Relaxed structures: Pm-3m LaSn3(100) on P42/mnm SnO2(100)

2 cells of LaSn3(100) on 3 of SnO2(100), with [010] along [010]; the film is strained by +0.5% and −0.6% in the plane and +0.2% along its normal. The learned potential PET-MAD placed the film on the substrate, for up to three pairs of terminations. DFT then relaxed up to 6 Å on each side of the interface, with the rest of the substrate held and the rest of the film rigid, and the same atoms of each slab alone.

The interface (6 La, 48 O and 42 Sn atoms), relaxed in r2SCAN+rVV10:
96
Lattice="0 4.7519 0 -9.6145 0 0 0 0 48" pbc="T T F"
O -6.41 1.725 7.429
O -3.206 1.725 7.429
O -0.001 1.725 7.429
Sn -8.013 2.321 8.463
Sn -4.808 2.321 8.463
Sn -1.603 2.321 8.463
O -6.41 3.425 9.322
O -3.205 3.425 9.322
O 0 3.425 9.322
O -8.013 0.973 9.98
O -4.809 0.973 9.98
O -1.604 0.973 9.98
Sn -6.411 0.005 10.865
Sn -3.206 0.005 10.865
Sn -0.001 0.005 10.865
O -8.013 3.822 11.772
O -4.809 3.822 11.772
O -1.604 3.822 11.772
O -6.41 1.451 12.324
O -3.205 1.451 12.324
O 0 1.451 12.324
Sn -8.012 2.376 13.237
Sn -4.807 2.376 13.237
Sn -1.602 2.376 13.237
O -6.41 3.3 14.16
O -3.205 3.3 14.16
O 0 3.3 14.16
O -8.012 0.923 14.689
O -4.807 0.923 14.689
O -1.602 0.923 14.689
Sn -6.41 0 15.613
Sn -3.205 0 15.613
Sn 0 0 15.613
O -8.012 3.828 16.536
O -4.807 3.828 16.536
O -1.602 3.828 16.536
O -6.41 1.452 17.065
O -3.205 1.452 17.065
O 0 1.452 17.065
Sn -8.012 2.376 17.989
Sn -4.807 2.376 17.989
Sn -1.602 2.376 17.989
O -6.41 3.3 18.912
O -3.205 3.3 18.912
O 0 3.3 18.912
O -8.012 0.923 19.441
O -4.807 0.923 19.441
O -1.602 0.923 19.441
Sn -6.41 0 20.365
Sn -3.205 0 20.365
Sn 0 0 20.365
O -8.01 3.834 21.274
O -4.797 3.827 21.319
O -1.607 3.83 21.305
O -6.37 1.431 21.841
O -3.21 1.434 21.888
O -0.015 1.417 21.85
Sn -7.993 2.349 22.649
Sn -4.781 2.397 22.808
Sn -1.626 2.398 22.761
O -9.569 3.306 23.588
O -6.447 3.331 23.616
O -3.184 3.328 23.809
O -4.878 1.007 24.348
O -1.524 1.02 24.288
O -7.973 1.063 24.257
Sn -9.555 4.736 24.948
Sn -6.426 4.691 25.072
Sn -3.145 0.104 25.373
O -8.023 4.147 26.192
O -5.233 3.738 26.332
O -1.058 3.921 26.38
La -9.285 3.72 28.145
La -4.448 3.711 28.342
Sn -6.845 1.358 28.892
Sn -2.006 1.359 28.865
Sn -9.204 1.346 30.85
Sn -4.389 1.34 30.873
Sn -6.818 3.724 30.853
Sn -1.972 3.726 30.862
Sn -6.79 1.353 33.281
Sn -1.983 1.353 33.281
La -9.194 3.729 33.281
La -4.387 3.729 33.281
Sn -9.194 1.353 35.677
Sn -4.387 1.353 35.677
Sn -6.79 3.729 35.677
Sn -1.983 3.729 35.677
La -9.195 3.729 37.926
La -4.388 3.729 37.926
Sn -6.79 1.351 38.448
Sn -1.983 1.351 38.448
Sn -9.201 1.363 40.565
Sn -4.394 1.363 40.565
Sn -6.785 3.713 40.572
Sn -1.977 3.713 40.572

The strained slab of Pm-3m LaSn3(100) alone (6 La and 18 Sn atoms), relaxed in r2SCAN+rVV10:
24
Lattice="0 4.7519 0 -9.6145 0 0 0 0 25.6" pbc="T T F"
Sn -6.723 1.356 6.724
Sn -1.915 1.356 6.727
La -9.126 3.732 6.886
La -4.32 3.732 6.886
Sn -9.129 1.354 9.09
Sn -4.323 1.354 9.09
Sn -6.724 3.727 9.086
Sn -1.917 3.727 9.086
Sn -6.724 1.354 11.459
Sn -1.917 1.354 11.459
La -9.127 3.73 11.459
La -4.32 3.73 11.459
Sn -9.127 1.354 13.855
Sn -4.32 1.354 13.855
Sn -6.724 3.73 13.855
Sn -1.917 3.73 13.855
La -9.129 3.729 16.104
La -4.322 3.729 16.104
Sn -6.724 1.351 16.626
Sn -1.917 1.351 16.626
Sn -9.134 1.363 18.743
Sn -4.327 1.363 18.743
Sn -6.718 3.714 18.75
Sn -1.911 3.714 18.75

The interface (6 La, 48 O and 42 Sn atoms), relaxed in r2SCAN+rVV10:
96
Lattice="0 4.7519 0 -9.6145 0 0 0 0 46.08" pbc="T T F"
O -6.41 1.725 6.798
O -3.206 1.725 6.798
O -0.001 1.725 6.798
Sn -8.013 2.321 7.832
Sn -4.808 2.321 7.832
Sn -1.603 2.321 7.832
O -6.41 3.425 8.691
O -3.205 3.425 8.691
O 0 3.425 8.691
O -8.013 0.973 9.349
O -4.809 0.973 9.349
O -1.604 0.973 9.349
Sn -6.411 0.005 10.234
Sn -3.206 0.005 10.234
Sn -0.001 0.005 10.234
O -8.013 3.822 11.142
O -4.809 3.822 11.142
O -1.604 3.822 11.142
O -6.41 1.451 11.693
O -3.205 1.451 11.693
O 0 1.451 11.693
Sn -8.012 2.376 12.606
Sn -4.807 2.376 12.606
Sn -1.602 2.376 12.606
O -6.41 3.3 13.529
O -3.205 3.3 13.529
O 0 3.3 13.529
O -8.012 0.923 14.058
O -4.807 0.923 14.058
O -1.602 0.923 14.058
Sn -6.41 0 14.982
Sn -3.205 0 14.982
Sn 0 0 14.982
O -8.012 3.828 15.905
O -4.807 3.828 15.905
O -1.602 3.828 15.905
O -6.41 1.452 16.434
O -3.205 1.452 16.434
O 0 1.452 16.434
Sn -8.012 2.376 17.358
Sn -4.807 2.376 17.358
Sn -1.602 2.376 17.358
O -6.41 3.3 18.281
O -3.205 3.3 18.281
O 0 3.3 18.281
O -8.012 0.923 18.81
O -4.807 0.923 18.81
O -1.602 0.923 18.81
Sn -6.41 0 19.734
Sn -3.205 0 19.734
Sn 0 0 19.734
O -8.012 3.836 20.627
O -4.801 3.831 20.683
O -1.609 3.831 20.683
O -6.374 1.432 21.202
O -0.036 1.433 21.202
O -3.205 1.446 21.251
Sn -8.012 2.359 21.996
Sn -4.786 2.398 22.164
Sn -1.624 2.398 22.164
O -9.558 3.321 22.97
O -6.466 3.321 22.97
O -3.205 3.349 23.155
O -8.012 1.025 23.535
O -4.835 1.007 23.7
O -1.574 1.008 23.7
Sn -9.583 4.744 24.372
Sn -6.441 4.745 24.372
Sn -3.204 4.731 24.75
O -5.09 3.708 25.432
O -1.318 3.707 25.433
O -8.012 4.386 25.663
Sn -5.473 3.087 27.394
Sn -0.935 3.086 27.394
Sn -8.01 1.093 27.474
Sn -3.203 1.089 27.467
La -5.601 0.622 29.838
La -0.808 0.621 29.839
Sn -8.01 3.045 30.182
Sn -3.204 3.032 30.177
Sn -8.01 0.684 32.334
Sn -3.203 0.684 32.334
Sn -5.606 3.06 32.334
Sn -0.799 3.06 32.334
La -5.606 0.684 34.73
La -0.799 0.684 34.73
Sn -8.01 3.06 34.73
Sn -3.203 3.06 34.73
Sn -8.013 0.69 37.071
Sn -3.205 0.69 37.071
Sn -5.611 3.064 37.065
Sn -0.803 3.064 37.065
La -5.612 0.683 39.325
La -0.805 0.683 39.325
Sn -8.017 3.055 39.326
Sn -3.21 3.055 39.326

The strained slab of Pm-3m LaSn3(100) alone (6 La and 18 Sn atoms), relaxed in r2SCAN+rVV10:
24
Lattice="0 4.7519 0 -9.6145 0 0 0 0 25.6" pbc="T T F"
Sn -8.008 0.828 6.889
Sn -3.201 0.829 6.889
Sn -5.602 3.205 6.884
Sn -0.795 3.204 6.884
Sn -8.008 3.205 9.169
Sn -3.201 3.205 9.169
La -5.604 0.829 9.469
La -0.797 0.828 9.469
Sn -8.008 0.828 11.751
Sn -3.201 0.828 11.751
Sn -5.604 3.204 11.751
Sn -0.797 3.204 11.751
La -5.604 0.828 14.147
La -0.797 0.828 14.147
Sn -8.008 3.204 14.147
Sn -3.201 3.204 14.147
Sn -8.011 0.834 16.488
Sn -3.203 0.834 16.488
Sn -5.609 3.208 16.482
Sn -0.802 3.208 16.482
La -5.61 0.827 18.742
La -0.803 0.827 18.742
Sn -8.015 3.199 18.743
Sn -3.208 3.199 18.743
